Relaxed surfaces of CuO2Sr2Cl (R-3m)

Miller indices refer to the conventional cell with roughly a = 4.0 Å, c = 27.8 Å. A slab's termination, or an adsorbate's site, needn't be the most stable one. Unless it was free, the lattice is the bulk crystal's, which may come from another functional.

A (0001) slab (4 Cl, 4 Cu, 8 O and 8 Sr atoms), relaxed in r2SCAN:
24
Lattice="4.0117 0 0 0 6.9485 0 0 0 33.7056" pbc="T T F"
Cl 0 0.191 7.911
Sr 2.006 5.882 9.693
Sr 0 2.216 9.986
O 0 4.598 10.346
O 2.006 1.139 10.624
Cu 0 4.644 12.155
Cu 2.006 1.121 12.404
O 0 4.652 13.958
O 2.006 1.139 14.19
Sr 2.006 3.499 14.661
Sr 0 6.917 14.795
Cl 0 2.383 16.845
Cl 2.006 5.724 16.86
Sr 2.006 1.189 18.911
Sr 0 4.607 19.045
O 0 0.019 19.515
O 2.006 3.454 19.747
Cu 0 0.037 21.302
Cu 2.006 3.462 21.55
O 0 0.019 23.082
O 2.006 3.508 23.359
Sr 2.006 5.891 23.719
Sr 0 2.225 24.012
Cl 2.006 0.967 25.794

A (0001) slab (2 Cl, 2 Cu, 4 O and 4 Sr atoms), relaxed in r2SCAN with the first 6 atoms held:
12
Lattice="4.0117 0 0 -2.0059 3.4743 0 0 0 31.579" pbc="T T F"
O 0 2.316 11.944
Sr 2.006 1.158 12.6
Cl 0 0 14.726
Sr 0 2.316 16.853
O 2.006 1.158 17.508
Cu 2.006 1.158 19.303
Sr 0 0 7.783
O 0 2.316 8.338
Cu 0 2.316 10.155
O 2.006 1.158 21.03
Sr 0 0 22.106
Cl 0 2.316 23.757

A (10-14) slab (5 Cl, 5 Cu, 10 O and 10 Sr atoms), relaxed in r2SCAN:
30
Lattice="4.0117 0 0 0 10.2583 0 0 0 29.4198" pbc="T T F"
O 0 1.546 8.008
Sr 2.006 2.634 8.419
Cl 0 5.179 8.367
Cu 0 10.168 8.644
Sr 2.006 7.452 8.746
O 0 8.5 9.363
O 2.006 3.176 10.792
Sr 0 4.252 11.502
Cu 2.006 1.583 11.62
Cl 2.006 6.7 11.618
Sr 0 9.151 11.714
O 2.006 10.24 12.44
O 0 4.726 13.872
Sr 2.006 5.82 14.623
Cu 0 3.138 14.71
Cl 0 8.267 14.71
Sr 2.006 0.456 14.797
O 0 1.55 15.548
O 2.006 6.294 16.979
Sr 0 7.382 17.706
Cu 2.006 4.693 17.8
Cl 2.006 9.833 17.801
Sr 0 2.023 17.918
O 2.006 3.099 18.628
O 0 8.033 20.057
Sr 2.006 9.081 20.673
Cu 0 6.365 20.776
Sr 2.006 3.642 21.001
Cl 0 1.096 21.053
O 0 4.729 21.412

A (10-17) slab (10 Cl, 10 Cu, 20 O and 20 Sr atoms), relaxed in r2SCAN:
60
Lattice="8.0235 0 0 -2.0059 12.2266 0 0 0 28.4041" pbc="T T F"
Cl -0.009 10.035 7.646
O 0.009 6.505 8.124
O 4.011 6.79 8.126
Sr 1.913 7.791 8.26
Sr 6.116 7.775 8.275
Cu 4.002 5.334 9.128
Cu 0.017 5.131 9.192
Sr 2.021 2.613 9.944
Sr 6.007 2.666 9.934
Cl 7.962 0.354 10.241
O 3.997 3.863 10.206
Cl 4.068 0.373 10.26
O 0.018 3.747 10.354
O 2.026 8.973 10.403
O 6.006 8.955 10.419
Sr -0.001 10.236 10.663
Sr 4.02 10.165 10.935
Cu 2.01 7.645 11.611
Cu 6.018 7.63 11.628
Sr 4.006 5.073 12.336
Sr 0.007 5.05 12.406
O 2.007 6.303 12.81
O 6.017 6.285 12.825
Cl 2.036 2.655 12.931
Cl 5.989 2.66 12.916
O -0.006 11.25 12.901
O 4.019 11.243 13.069
Sr 3.999 0.247 13.438
Sr 0.013 0.271 13.418
Cu -0.01 9.917 14.106
Cu 4.022 9.929 14.298
Sr 6.004 7.349 14.986
Sr 2.018 7.373 14.966
O -0.007 8.603 15.335
Cl 0.029 4.96 15.488
Cl 3.982 4.964 15.473
O 4.017 8.596 15.503
O 0.001 1.335 15.579
O 4.01 1.316 15.594
Sr 6.011 2.57 15.998
Sr 2.012 2.546 16.068
Cu 2.002 12.201 16.794
Cu 6.017 12.216 16.776
Sr -0.008 9.681 17.469
Sr 4.013 9.61 17.741
O 1.986 10.874 18.001
O 6.03 10.891 17.985
O 6 3.873 18.05
Cl 1.949 7.247 18.144
O 2.021 3.756 18.198
Cl 6.079 7.266 18.163
Sr 0.01 4.953 18.47
Sr 3.997 5.006 18.461
Cu 6.001 2.489 19.212
Cu 2.015 2.285 19.276
Sr 2.099 12.055 20.144
Sr 5.919 12.071 20.129
O 2.006 0.829 20.278
O 6.009 1.114 20.28
Cl 4.021 9.811 20.758
